Relaxed structures from a DFT study of SiH2(NEt2)2 adsorbed on bare Co(0001)

They can include metastable forms and reference structures, such as a clean host or a free molecule. Learned potentials proposed many of the starting structures, and made any amorphous part.

A slab (C8Co112H22N2Si, net moment 199.7 μB), relaxed in r2SCAN+rVV10 with the first 56 atoms held:
145
Lattice="13.0347 0 0 -6.5174 11.2884 0 0 0 30" pbc="T T F"
Co 3.724 0.537 5
Co 10.242 0.537 5
Co -0.466 1.344 5
Co 6.052 1.344 5
Co 1.862 2.15 5
Co 8.38 2.15 5
Co 4.19 2.957 5
Co 10.707 2.957 5
Co 0 3.763 5
Co 6.517 3.763 5
Co 2.328 4.569 5
Co 8.845 4.569 5
Co -1.862 5.375 5
Co 4.655 5.375 5
Co 0.466 6.182 5
Co 6.983 6.182 5
Co -3.724 6.988 5
Co 2.793 6.988 5
Co -1.397 7.794 5
Co 5.121 7.794 5
Co 0.931 8.601 5
Co 7.448 8.601 5
Co -3.259 9.407 5
Co 3.259 9.407 5
Co -0.931 10.213 5
Co 5.586 10.213 5
Co -5.121 11.02 5
Co 1.397 11.02 5
Co 5.121 0.269 7.001
Co 11.638 0.269 7.001
Co 0.931 1.075 7.001
Co 7.448 1.075 7.001
Co 3.259 1.881 7.001
Co 9.776 1.881 7.001
Co -0.931 2.688 7.001
Co 5.586 2.688 7.001
Co 1.397 3.494 7.001
Co 7.914 3.494 7.001
Co 3.724 4.3 7.001
Co 10.242 4.3 7.001
Co -0.466 5.107 7.001
Co 6.052 5.107 7.001
Co 1.862 5.913 7.001
Co 8.38 5.913 7.001
Co -2.328 6.719 7.001
Co 4.19 6.719 7.001
Co 0 7.526 7.001
Co 6.517 7.526 7.001
Co -4.19 8.332 7.001
Co 2.328 8.332 7.001
Co -1.862 9.138 7.001
Co 4.655 9.138 7.001
Co 0.466 9.945 7.001
Co 6.983 9.945 7.001
Co -3.724 10.751 7.001
Co 2.793 10.751 7.001
Co 3.733 0.544 9.053
Co 10.247 0.544 9.062
Co 6.059 1.349 9.062
Co -0.462 1.352 9.062
Co 1.87 2.159 9.061
Co 8.386 2.156 9.058
Co 4.195 2.963 9.061
Co 10.713 2.965 9.061
Co 0.007 3.769 9.057
Co 6.522 3.767 9.064
Co 2.337 4.576 9.06
Co 8.852 4.584 9.065
Co -1.862 5.386 9.062
Co 4.663 5.383 9.064
Co 0.475 6.189 9.063
Co 6.997 6.185 9.063
Co -3.721 7.007 9.137
Co 2.803 6.996 9.061
Co -1.391 7.797 9.059
Co 5.131 7.802 9.053
Co 0.938 8.607 9.063
Co 7.475 8.607 9.088
Co -3.265 9.4 9.083
Co 3.264 9.415 9.063
Co -0.925 10.219 9.054
Co 5.592 10.219 9.055
Co -5.119 11.033 9.057
Co 1.405 11.026 9.062
Co 5.123 0.274 10.982
Co 11.634 0.28 10.984
Co 0.933 1.094 10.985
Co 7.449 1.071 10.987
Co 3.264 1.89 10.987
Co 9.779 1.881 10.983
Co -0.927 2.689 10.985
Co 5.584 2.685 10.987
Co 1.408 3.496 10.988
Co 7.908 3.468 10.978
Co 3.726 4.301 10.989
Co 10.245 4.299 10.976
Co -0.436 5.093 10.976
Co 6.037 5.093 10.989
Co 1.876 5.916 10.987
Co 4.19 6.723 10.986
Co 0.033 7.53 10.991
Co 6.507 7.532 10.961
Co 2.339 8.338 10.989
Co 4.658 9.146 10.979
Co -1.851 9.158 10.962
Co 0.477 9.953 10.985
Co 6.974 9.97 10.979
Co -3.722 10.78 10.967
Co 2.798 10.753 10.991
Co 8.339 5.87 11.062
Co -2.251 6.715 11.053
Co -4.201 8.377 11.169
H -1.862 7 12.546
H 7.957 5.851 12.598
Si -3.488 6.462 12.894
H 7.053 10.092 13.276
N -4.096 8.101 13.358
H -2.166 8.914 13.447
H 6.928 7.533 13.49
H 8.576 3.087 13.704
H -1.04 5.38 13.709
H -3.441 10.044 13.833
H -1.712 3.794 14.002
C -3.11 9.013 13.994
C 7.63 8.149 14.062
N -3.062 5.412 14.187
C 7.055 9.542 14.228
C -1.73 4.834 14.359
H 6.019 9.472 14.563
H 7.967 5.297 14.733
C 8.746 3.303 14.764
H -5.425 10.145 14.949
C 8.908 4.8 14.986
H 7.728 7.679 15.049
H 9.627 2.741 15.079
H 7.889 2.928 15.328
C -2.86 8.752 15.473
H -2.584 7.71 15.641
H -0.198 4.49 15.823
C -1.214 4.888 15.79
H -2.041 9.386 15.816
H 9.08 5.005 16.051
H -3.733 8.978 16.087
H -1.191 5.913 16.163
H -1.825 4.29 16.468

A slab (C8Co112H22N2Si, net moment 199.7 μB), relaxed in r2SCAN+rVV10 with the first 56 atoms held:
145
Lattice="13.0347 0 0 -6.5174 11.2884 0 0 0 30" pbc="T T F"
Co 3.724 0.537 5
Co 10.242 0.537 5
Co -0.466 1.344 5
Co 6.052 1.344 5
Co 1.862 2.15 5
Co 8.38 2.15 5
Co 4.19 2.957 5
Co 10.707 2.957 5
Co 0 3.763 5
Co 6.517 3.763 5
Co 2.328 4.569 5
Co 8.845 4.569 5
Co -1.862 5.375 5
Co 4.655 5.375 5
Co 0.466 6.182 5
Co 6.983 6.182 5
Co -3.724 6.988 5
Co 2.793 6.988 5
Co -1.397 7.794 5
Co 5.121 7.794 5
Co 0.931 8.601 5
Co 7.448 8.601 5
Co -3.259 9.407 5
Co 3.259 9.407 5
Co -0.931 10.213 5
Co 5.586 10.213 5
Co -5.121 11.02 5
Co 1.397 11.02 5
Co 5.121 0.269 7.001
Co 11.638 0.269 7.001
Co 0.931 1.075 7.001
Co 7.448 1.075 7.001
Co 3.259 1.881 7.001
Co 9.776 1.881 7.001
Co -0.931 2.688 7.001
Co 5.586 2.688 7.001
Co 1.397 3.494 7.001
Co 7.914 3.494 7.001
Co 3.724 4.3 7.001
Co 10.242 4.3 7.001
Co -0.466 5.107 7.001
Co 6.052 5.107 7.001
Co 1.862 5.913 7.001
Co 8.38 5.913 7.001
Co -2.328 6.719 7.001
Co 4.19 6.719 7.001
Co 0 7.526 7.001
Co 6.517 7.526 7.001
Co -4.19 8.332 7.001
Co 2.328 8.332 7.001
Co -1.862 9.138 7.001
Co 4.655 9.138 7.001
Co 0.466 9.945 7.001
Co 6.983 9.945 7.001
Co -3.724 10.751 7.001
Co 2.793 10.751 7.001
Co 3.716 0.532 9.086
Co 10.247 0.545 9.064
Co 6.058 1.348 9.053
Co -0.462 1.351 9.053
Co 1.866 2.164 9.057
Co 8.388 2.156 9.062
Co 4.197 2.962 9.055
Co 10.712 2.963 9.064
Co 0.003 3.77 9.063
Co 6.525 3.768 9.061
Co 2.334 4.578 9.059
Co 8.851 4.575 9.058
Co -1.857 5.384 9.061
Co 4.661 5.382 9.059
Co 0.472 6.189 9.056
Co 6.988 6.187 9.064
Co -3.717 7.002 9.064
Co 2.802 6.996 9.06
Co -1.396 7.806 9.063
Co 5.128 7.802 9.064
Co 0.941 8.608 9.063
Co 7.459 8.605 9.061
Co -3.257 9.425 9.137
Co 3.267 9.416 9.062
Co -0.928 10.213 9.061
Co 5.596 10.222 9.054
Co -5.094 11.024 9.084
Co 1.403 11.026 9.063
Co 5.137 0.284 10.961
Co 11.642 0.278 10.982
Co 0.921 1.101 10.967
Co 7.459 1.082 10.985
Co 3.259 1.91 10.978
Co 9.78 1.884 10.993
Co -0.932 2.696 10.99
Co 5.591 2.693 10.979
Co 1.395 3.511 10.985
Co 7.916 3.489 10.989
Co 3.73 4.312 10.981
Co 10.245 4.3 10.985
Co -0.462 5.11 10.984
Co 6.05 5.104 10.986
Co 1.873 5.914 10.985
Co 8.374 5.886 10.977
Co -2.321 6.719 10.975
Co 4.191 6.72 10.988
Co 0.028 7.514 10.977
Co 6.5 7.512 10.99
Co 2.342 8.335 10.987
Co 4.654 9.143 10.986
Co 0.496 9.947 10.99
Co 6.973 9.958 10.962
Co 2.804 10.757 10.99
Co -4.236 8.284 11.058
Co -1.794 9.135 11.059
Co -3.731 10.798 11.167
H -4.691 8.267 12.564
H -1.465 9.377 12.584
Si -3.095 8.861 12.895
H 3.123 1.968 13.272
H -5.654 9.965 13.443
N -3.636 10.524 13.355
H 4.81 0.039 13.488
H 8.709 6.497 13.744
H -0.218 6.835 13.682
H 1.162 0.354 13.829
H -2.805 5.677 14.009
C -4.975 10.628 13.991
C 3.876 0.086 14.059
C 3.463 1.535 14.224
N -2.756 7.784 14.193
C -3.434 6.501 14.377
H 4.319 2.124 14.558
C -0.474 6.902 14.745
H -1.109 8.947 14.711
H 2.654 1.666 14.944
C -1.532 7.972 14.975
H -2.427 10.946 15.046
H -0.81 5.915 15.067
H 0.435 7.146 15.298
C -5.012 10.269 15.47
H -4.583 9.28 15.638
C 9.192 6.223 15.816
H 6.987 10.261 15.812
H 8.647 5.278 15.863
H -1.781 8.032 16.043
H -4.467 10.987 16.084
H 8.543 7.011 16.203
H -2.979 6.137 16.478

A slab (C8Co112H22N2Si, net moment 199.6 μB), relaxed in r2SCAN+rVV10 with the first 56 atoms held:
145
Lattice="13.0347 0 0 -6.5174 11.2884 0 0 0 30" pbc="T T F"
Co 3.724 0.537 5
Co 10.242 0.537 5
Co -0.466 1.344 5
Co 6.052 1.344 5
Co 1.862 2.15 5
Co 8.38 2.15 5
Co 4.19 2.957 5
Co 10.707 2.957 5
Co 0 3.763 5
Co 6.517 3.763 5
Co 2.328 4.569 5
Co 8.845 4.569 5
Co -1.862 5.375 5
Co 4.655 5.375 5
Co 0.466 6.182 5
Co 6.983 6.182 5
Co -3.724 6.988 5
Co 2.793 6.988 5
Co -1.397 7.794 5
Co 5.121 7.794 5
Co 0.931 8.601 5
Co 7.448 8.601 5
Co -3.259 9.407 5
Co 3.259 9.407 5
Co -0.931 10.213 5
Co 5.586 10.213 5
Co -5.121 11.02 5
Co 1.397 11.02 5
Co 5.121 0.269 7.001
Co 11.638 0.269 7.001
Co 0.931 1.075 7.001
Co 7.448 1.075 7.001
Co 3.259 1.881 7.001
Co 9.776 1.881 7.001
Co -0.931 2.688 7.001
Co 5.586 2.688 7.001
Co 1.397 3.494 7.001
Co 7.914 3.494 7.001
Co 3.724 4.3 7.001
Co 10.242 4.3 7.001
Co -0.466 5.107 7.001
Co 6.052 5.107 7.001
Co 1.862 5.913 7.001
Co 8.38 5.913 7.001
Co -2.328 6.719 7.001
Co 4.19 6.719 7.001
Co 0 7.526 7.001
Co 6.517 7.526 7.001
Co -4.19 8.332 7.001
Co 2.328 8.332 7.001
Co -1.862 9.138 7.001
Co 4.655 9.138 7.001
Co 0.466 9.945 7.001
Co 6.983 9.945 7.001
Co -3.724 10.751 7.001
Co 2.793 10.751 7.001
Co -0.454 1.352 9.043
Co 6.061 1.352 9.05
Co 3.731 0.546 9.06
Co 10.237 0.551 9.137
Co 1.873 2.158 9.064
Co 8.409 2.157 9.09
Co 10.707 2.94 9.097
Co 4.196 2.966 9.062
Co 0.005 3.767 9.064
Co 6.526 3.77 9.055
Co 2.335 4.574 9.061
Co 8.851 4.58 9.058
Co -1.854 5.38 9.053
Co 4.662 5.384 9.061
Co 0.473 6.184 9.063
Co 6.988 6.192 9.061
Co -3.717 6.997 9.061
Co 2.801 6.993 9.059
Co -1.391 7.799 9.061
Co 5.126 7.805 9.064
Co 0.936 8.603 9.063
Co 7.455 8.612 9.058
Co -3.251 9.415 9.058
Co 3.265 9.418 9.065
Co -0.926 10.221 9.061
Co 5.585 10.224 9.06
Co -5.114 11.029 9.066
Co 1.408 11.021 9.063
Co 5.118 0.273 10.983
Co 11.687 0.282 11.04
Co 0.969 1.082 11.004
Co 7.434 1.079 10.956
Co 3.27 1.887 10.988
Co -0.901 2.703 10.999
Co 5.589 2.697 10.975
Co 1.42 3.509 10.987
Co 7.909 3.521 10.98
Co 3.734 4.306 10.99
Co 10.252 4.318 10.97
Co -0.463 5.108 10.984
Co 6.05 5.12 10.982
Co 1.864 5.91 10.988
Co 8.384 5.931 10.982
Co -2.323 6.725 10.987
Co 4.196 6.725 10.986
Co -0.003 7.521 10.987
Co 6.522 7.53 10.983
Co -4.181 8.336 10.986
Co 2.32 8.302 10.978
Co -1.864 9.136 10.986
Co 4.666 9.155 10.983
Co 0.444 9.929 10.984
Co 6.999 9.94 10.985
Co -3.715 10.755 10.983
Co 2.741 10.694 11.063
Co 9.756 1.919 11.185
H -0.451 1.244 12.035
H 2.441 10.602 12.657
Si 10.457 0.026 12.887
H 7.93 3.637 13.205
H 6.41 9.862 13.267
H 7.768 1.058 13.395
N 9.783 1.633 13.385
H -1.32 2.402 13.628
H 10.441 3.57 13.886
C 8.435 1.677 14.007
C 10.732 2.533 14.09
C 7.854 3.07 14.145
H 2.711 8.374 14.056
N 4.605 10.406 14.183
C 5.999 9.985 14.281
H 6.794 3.004 14.396
H 0.385 0.638 14.561
H 6.036 8.986 14.729
H 8.355 3.663 14.912
H 4.158 7.779 14.867
H 8.467 1.208 14.999
C 3.295 8.44 14.977
H -5.129 10.574 15.099
C -6.154 10.951 15.054
C 3.728 9.879 15.232
H 2.84 10.515 15.304
C 10.845 2.297 15.59
H 11.079 1.254 15.803
H 2.683 8.066 15.8
H -1.383 2.915 15.988
H 9.931 2.564 16.123
H 6.523 11.091 16.077
H 4.238 9.961 16.2

A slab (C8Co112H22N2Si, net moment 199.6 μB), relaxed in r2SCAN+rVV10 with the first 56 atoms held:
145
Lattice="13.0347 0 0 -6.5174 11.2884 0 0 0 30" pbc="T T F"
Co 3.724 0.537 5
Co 10.242 0.537 5
Co -0.466 1.344 5
Co 6.052 1.344 5
Co 1.862 2.15 5
Co 8.38 2.15 5
Co 4.19 2.957 5
Co 10.707 2.957 5
Co 0 3.763 5
Co 6.517 3.763 5
Co 2.328 4.569 5
Co 8.845 4.569 5
Co -1.862 5.375 5
Co 4.655 5.375 5
Co 0.466 6.182 5
Co 6.983 6.182 5
Co -3.724 6.988 5
Co 2.793 6.988 5
Co -1.397 7.794 5
Co 5.121 7.794 5
Co 0.931 8.601 5
Co 7.448 8.601 5
Co -3.259 9.407 5
Co 3.259 9.407 5
Co -0.931 10.213 5
Co 5.586 10.213 5
Co -5.121 11.02 5
Co 1.397 11.02 5
Co 5.121 0.269 7.001
Co 11.638 0.269 7.001
Co 0.931 1.075 7.001
Co 7.448 1.075 7.001
Co 3.259 1.881 7.001
Co 9.776 1.881 7.001
Co -0.931 2.688 7.001
Co 5.586 2.688 7.001
Co 1.397 3.494 7.001
Co 7.914 3.494 7.001
Co 3.724 4.3 7.001
Co 10.242 4.3 7.001
Co -0.466 5.107 7.001
Co 6.052 5.107 7.001
Co 1.862 5.913 7.001
Co 8.38 5.913 7.001
Co -2.328 6.719 7.001
Co 4.19 6.719 7.001
Co 0 7.526 7.001
Co 6.517 7.526 7.001
Co -4.19 8.332 7.001
Co 2.328 8.332 7.001
Co -1.862 9.138 7.001
Co 4.655 9.138 7.001
Co 0.466 9.945 7.001
Co 6.983 9.945 7.001
Co -3.724 10.751 7.001
Co 2.793 10.751 7.001
Co 3.731 0.543 9.052
Co 10.245 0.544 9.054
Co -0.462 1.355 9.056
Co 6.061 1.354 9.061
Co 1.868 2.152 9.056
Co 8.384 2.161 9.063
Co 4.196 2.963 9.06
Co 10.71 2.963 9.061
Co 0.007 3.771 9.058
Co 6.521 3.775 9.068
Co 2.335 4.575 9.057
Co 8.852 4.58 9.062
Co -1.854 5.382 9.058
Co 4.661 5.381 9.067
Co 0.476 6.189 9.06
Co 6.994 6.189 9.059
Co -3.722 7 9.06
Co 2.8 6.995 9.065
Co -1.384 7.802 9.063
Co 5.127 7.8 9.056
Co 0.943 8.61 9.061
Co 7.452 8.617 9.136
Co -3.252 9.408 9.059
Co 3.269 9.418 9.056
Co -0.921 10.223 9.062
Co 5.615 10.212 9.085
Co -5.129 11.013 9.091
Co 1.403 11.031 9.065
Co 5.133 0.278 10.983
Co 11.628 0.288 10.967
Co 0.929 1.1 10.981
Co 7.453 1.082 10.992
Co 3.265 1.888 10.976
Co 9.776 1.89 10.988
Co -0.935 2.704 10.98
Co 5.59 2.69 10.987
Co 1.402 3.507 10.978
Co 7.914 3.499 10.983
Co 3.717 4.293 10.988
Co 10.245 4.302 10.985
Co -0.454 5.106 10.986
Co 6.045 5.093 11.011
Co 1.865 5.915 10.987
Co 8.392 5.918 10.976
Co -2.294 6.707 10.978
Co 4.168 6.718 11.005
Co 0.019 7.529 10.988
Co 2.332 8.334 10.985
Co -1.825 9.143 10.987
Co 4.649 9.142 10.967
Co 0.478 9.953 10.989
Co -3.708 10.767 10.96
Co 2.797 10.758 10.985
Co 6.498 7.492 11.053
Co -4.105 8.335 11.053
Co 6.967 9.972 11.178
H 5.571 6.525 12.003
H -3.795 8.559 12.617
Si 7.628 8.097 12.886
H 0.7 1.196 13.175
H 6.968 5.265 13.364
N 7.092 9.753 13.379
H 5.141 9.02 13.532
H -4.047 10.631 13.481
H 5.278 10.743 13.805
H -2.463 6.825 13.983
C 5.755 9.782 14.028
C -4.986 10.669 14.045
C 1.055 0.815 14.146
N 7.802 7.007 14.204
C 7.123 5.721 14.352
H 1.877 1.458 14.464
H 5.102 6.467 14.524
H 0.23 0.936 14.849
H 7.792 5.036 14.882
H -3.071 5.431 14.875
C -2.899 6.508 14.934
C 5.789 5.819 15.075
H -4.761 10.303 15.055
H 5.328 4.832 15.156
C -4.194 7.265 15.205
H -3.982 8.338 15.227
C 5.766 9.528 15.529
H -2.169 6.693 15.724
H 6.298 8.605 15.763
H 4.738 9.427 15.882
H 5.91 6.225 16.082
H 6.227 10.346 16.084
H 8.45 7.012 16.2

The free adsorbate (C8H22N2Si), relaxed in r2SCAN+rVV10:
33
C8H22N2Si
Si 0.175 0.089 -1.33
H -0.82 -0.322 -2.36
H 1.442 0.532 -1.982
C -1.264 1.267 1.868
C -1.519 1.414 0.372
N -0.296 1.458 -0.42
C 0.369 2.751 -0.485
C -0.267 3.722 -1.475
H -0.751 0.326 2.072
H -0.642 2.081 2.244
H -2.203 1.278 2.426
H -2.127 0.569 0.03
H -2.119 2.312 0.182
H 0.384 3.201 0.515
H 1.413 2.588 -0.763
H -1.319 3.897 -1.242
H -0.21 3.321 -2.489
H 0.243 4.687 -1.456
C -1.104 -3.155 0.495
C -0.279 -2.591 -0.656
N 0.341 -1.311 -0.354
C 1.318 -1.299 0.728
C 2.554 -2.151 0.461
H -1.861 -2.436 0.813
H -0.483 -3.397 1.36
H -1.606 -4.073 0.186
H 0.473 -3.333 -0.958
H -0.926 -2.446 -1.524
H 1.619 -0.259 0.889
H 0.85 -1.619 1.668
H 2.303 -3.21 0.378
H 3.038 -1.844 -0.468
H 3.272 -2.046 1.276

A slab (C8Co112H22N2Si, net moment 185.1 μB), relaxed in rev-vdW-DF2 with the first 56 atoms held:
145
Lattice="13.0856 0 0 -6.5428 11.3324 0 0 0 30.117" pbc="T T F"
Co 3.738 0.539 5.019
Co 10.282 0.539 5.019
Co -0.468 1.349 5.019
Co 6.076 1.349 5.019
Co 1.869 2.158 5.019
Co 8.413 2.158 5.019
Co 4.206 2.969 5.019
Co 10.749 2.969 5.019
Co 0 3.778 5.019
Co 6.542 3.778 5.019
Co 2.337 4.587 5.019
Co 8.879 4.587 5.019
Co -1.869 5.396 5.019
Co 4.673 5.396 5.019
Co 0.468 6.206 5.019
Co 7.01 6.206 5.019
Co -3.739 7.015 5.019
Co 2.804 7.015 5.019
Co -1.402 7.824 5.019
Co 5.141 7.824 5.019
Co 0.935 8.634 5.019
Co 7.477 8.634 5.019
Co -3.272 9.444 5.019
Co 3.272 9.444 5.019
Co -0.935 10.253 5.019
Co 5.608 10.253 5.019
Co -5.141 11.063 5.019
Co 1.402 11.063 5.019
Co 5.141 0.27 7.028
Co 11.683 0.27 7.028
Co 0.935 1.079 7.028
Co 7.477 1.079 7.028
Co 3.272 1.888 7.028
Co 9.814 1.888 7.028
Co -0.935 2.698 7.028
Co 5.608 2.698 7.028
Co 1.402 3.508 7.028
Co 7.945 3.508 7.028
Co 3.738 4.317 7.028
Co 10.282 4.317 7.028
Co -0.468 5.127 7.028
Co 6.076 5.127 7.028
Co 1.869 5.936 7.028
Co 8.413 5.936 7.028
Co -2.337 6.745 7.028
Co 4.206 6.745 7.028
Co 0 7.555 7.028
Co 6.542 7.555 7.028
Co -4.206 8.364 7.028
Co 2.337 8.364 7.028
Co -1.869 9.174 7.028
Co 4.673 9.174 7.028
Co 0.468 9.984 7.028
Co 7.01 9.984 7.028
Co -3.739 10.793 7.028
Co 2.804 10.793 7.028
Co 3.731 0.526 9.091
Co 10.284 0.541 9.075
Co -0.463 1.348 9.069
Co 6.081 1.351 9.068
Co 1.875 2.162 9.069
Co 8.418 2.158 9.075
Co 4.213 2.967 9.068
Co 10.754 2.969 9.076
Co 0.004 3.778 9.074
Co 6.55 3.779 9.073
Co 2.342 4.588 9.072
Co 8.886 4.588 9.072
Co -1.864 5.398 9.073
Co 4.679 5.397 9.073
Co 0.473 6.207 9.072
Co 7.015 6.206 9.069
Co -3.73 7.022 9.063
Co 2.811 7.017 9.074
Co -1.401 7.83 9.066
Co 5.148 7.825 9.077
Co 0.942 8.635 9.071
Co 7.485 8.637 9.058
Co 3.278 9.445 9.075
Co -3.269 9.455 9.118
Co -0.934 10.251 9.062
Co 5.613 10.258 9.068
Co -5.114 11.06 9.089
Co 1.406 11.061 9.078
Co 5.167 0.288 10.987
Co 11.682 0.278 11.015
Co 0.923 1.098 10.999
Co 7.489 1.084 11.02
Co 3.275 1.913 11.005
Co 9.819 1.89 11.023
Co -0.934 2.701 11.022
Co 5.617 2.706 11.011
Co 1.404 3.516 11.015
Co 7.95 3.501 11.021
Co 3.746 4.327 11.015
Co 10.288 4.312 11.017
Co -0.46 5.122 11.017
Co 6.078 5.126 11.016
Co 1.881 5.931 11.02
Co 8.412 5.907 11.002
Co -2.323 6.732 11
Co 4.206 6.745 11.022
Co 0.03 7.537 11.006
Co 6.528 7.548 11.015
Co 2.346 8.365 11.017
Co 4.669 9.176 11.019
Co 0.49 9.987 11.016
Co 6.986 9.989 10.988
Co 2.813 10.797 11.022
Co -4.253 8.314 11.053
Co -1.798 9.166 11.063
Co -3.747 10.837 11.168
H 8.303 8.255 12.517
H -1.421 9.39 12.568
Si -3.113 8.875 12.87
H 3.18 1.977 13.277
H -5.677 9.975 13.442
N -3.653 10.552 13.352
H 4.832 0.017 13.491
H 8.779 6.46 13.649
H 1.156 0.334 13.829
H -0.22 6.865 13.793
C -4.997 10.648 13.994
C 3.89 0.067 14.065
H -2.8 5.675 14.102
C 3.485 1.521 14.241
N -2.796 7.797 14.188
C -3.476 6.51 14.372
H 4.343 2.099 14.613
H -1.177 8.998 14.749
H 2.649 1.654 14.943
C -0.517 6.955 14.851
C -1.602 8.017 15.018
H -2.442 10.96 15.058
H -0.85 5.963 15.192
H 0.373 7.231 15.435
C -5.035 10.291 15.478
H -4.6 9.298 15.656
H 8.552 5.313 15.822
C 9.059 6.288 15.778
H 7.004 10.277 15.816
H 8.329 7.065 16.049
H -1.894 8.095 16.083
H -4.496 11.021 16.099
H -3.232 6.283 16.539

A slab (C8Co112H22N2Si, net moment 187.7 μB), relaxed in vdW-DF2 with the first 56 atoms held:
145
Lattice="13.4975 0 0 -6.7487 11.6892 0 0 0 31.065" pbc="T T F"
Co 3.856 0.556 5.177
Co 10.606 0.556 5.177
Co -0.483 1.392 5.177
Co 6.267 1.392 5.177
Co 1.928 2.226 5.177
Co 8.678 2.226 5.177
Co 4.339 3.062 5.177
Co 11.087 3.062 5.177
Co 0 3.897 5.177
Co 6.748 3.897 5.177
Co 2.411 4.731 5.177
Co 9.159 4.731 5.177
Co -1.928 5.566 5.177
Co 4.82 5.566 5.177
Co 0.482 6.402 5.177
Co 7.231 6.402 5.177
Co -3.856 7.236 5.177
Co 2.892 7.236 5.177
Co -1.447 8.071 5.177
Co 5.303 8.071 5.177
Co 0.964 8.906 5.177
Co 7.712 8.906 5.177
Co -3.375 9.741 5.177
Co 3.375 9.741 5.177
Co -0.964 10.576 5.177
Co 5.784 10.576 5.177
Co -5.303 11.411 5.177
Co 1.447 11.411 5.177
Co 5.303 0.279 7.249
Co 12.051 0.279 7.249
Co 0.964 1.113 7.249
Co 7.712 1.113 7.249
Co 3.375 1.948 7.249
Co 10.123 1.948 7.249
Co -0.964 2.783 7.249
Co 5.784 2.783 7.249
Co 1.447 3.618 7.249
Co 8.195 3.618 7.249
Co 3.856 4.453 7.249
Co 10.606 4.453 7.249
Co -0.483 5.288 7.249
Co 6.267 5.288 7.249
Co 1.928 6.123 7.249
Co 8.677 6.123 7.249
Co -2.411 6.957 7.249
Co 4.339 6.957 7.249
Co 0 7.793 7.249
Co 6.748 7.793 7.249
Co -4.339 8.628 7.249
Co 2.411 8.628 7.249
Co -1.928 9.462 7.249
Co 4.82 9.462 7.249
Co 0.483 10.298 7.249
Co 7.231 10.298 7.249
Co -3.856 11.133 7.249
Co 2.892 11.133 7.249
Co 6.276 1.393 9.35
Co 3.849 0.54 9.38
Co 10.611 0.558 9.363
Co -0.476 1.391 9.353
Co 1.936 2.232 9.354
Co 8.686 2.228 9.362
Co 4.351 3.062 9.353
Co 11.097 3.062 9.363
Co 0.007 3.896 9.362
Co 6.76 3.897 9.361
Co 2.419 4.733 9.36
Co 9.17 4.732 9.355
Co -1.92 5.568 9.354
Co 4.829 5.568 9.36
Co 0.49 6.402 9.355
Co 7.237 6.4 9.354
Co 2.903 7.238 9.361
Co -3.848 7.254 9.365
Co -1.445 8.087 9.366
Co 5.313 8.075 9.359
Co 0.977 8.907 9.356
Co 7.739 8.905 9.365
Co -3.369 9.749 9.448
Co 3.384 9.744 9.363
Co -0.968 10.563 9.364
Co 5.793 10.579 9.35
Co -5.269 11.409 9.38
Co 1.452 11.412 9.36
Co 5.336 0.306 11.32
Co 0.951 1.139 11.339
Co 3.381 1.98 11.34
Co 8.674 6.087 11.336
Co -2.387 6.93 11.331
Co 0.04 7.775 11.341
Co 6.728 7.781 11.346
Co 0.518 10.303 11.348
Co 7.203 10.307 11.32
Co 12.053 0.287 11.357
Co 7.729 1.119 11.36
Co 10.131 1.95 11.365
Co -0.962 2.787 11.365
Co 5.796 2.793 11.355
Co 1.453 3.627 11.359
Co 8.203 3.611 11.364
Co 10.614 4.446 11.358
Co 3.867 4.463 11.359
Co -0.469 5.282 11.355
Co 6.27 5.287 11.36
Co 1.943 6.118 11.362
Co 4.338 6.958 11.364
Co 2.424 8.63 11.361
Co 4.819 9.465 11.361
Co 2.906 11.139 11.365
Co -4.374 8.574 11.464
Co -1.859 9.454 11.461
Co -3.869 11.2 11.524
H -4.72 8.558 13.046
H -1.629 9.652 13.056
Si -3.196 9.159 13.389
H 3.348 1.922 13.877
N -3.753 10.824 13.898
H -5.791 10.273 13.962
H -1.806 11.623 14.065
H -0.241 6.986 14.228
H 9.056 6.775 14.273
H 1.258 0.254 14.379
C -5.122 10.925 14.527
H -2.961 5.911 14.624
C -2.737 11.669 14.633
N -2.812 8.035 14.67
C 3.618 1.452 14.827
C -3.565 6.778 14.923
H 4.473 1.997 15.234
H -1.109 9.157 15.174
C -0.522 7.087 15.28
H 2.781 1.577 15.516
C -1.565 8.208 15.464
H -0.893 6.12 15.625
H -2.533 11.222 15.615
H 0.378 7.325 15.853
C -5.2 10.549 16.02
H -4.815 9.544 16.195
H 7.252 10.577 16.337
C 9.469 6.589 16.381
H 8.902 5.658 16.458
H -1.817 8.303 16.528
H 8.824 7.409 16.703
H -4.644 11.243 16.653
H -3.188 6.522 17.075

The free adsorbate (C8H22N2Si), relaxed in rev-vdW-DF2:
33
C8H22N2Si
Si 0.757 1.046 -0.423
H 1.267 1.211 -1.821
H 1.201 2.182 0.448
C -2.33 -0.98 -0.156
C -1.772 0.139 -1.038
N -0.961 1.111 -0.307
C -1.693 2.143 0.419
C -2.22 3.272 -0.47
H -1.511 -1.563 0.287
H -2.943 -0.574 0.663
H -2.964 -1.661 -0.743
H -1.154 -0.307 -1.836
H -2.601 0.656 -1.555
H -2.534 1.682 0.969
H -1.024 2.569 1.184
H -2.885 2.889 -1.258
H -1.386 3.798 -0.957
H -2.792 4.002 0.124
C 1.476 -2.578 -1.305
C 2.214 -1.335 -0.801
N 1.399 -0.481 0.057
C 1.189 -0.95 1.425
C 2.392 -0.731 2.343
H 0.605 -2.29 -1.912
H 1.118 -3.203 -0.474
H 2.14 -3.199 -1.926
H 3.134 -1.643 -0.269
H 2.549 -0.739 -1.664
H 0.311 -0.423 1.836
H 0.914 -2.021 1.419
H 3.283 -1.259 1.973
H 2.636 0.339 2.41
H 2.182 -1.102 3.358
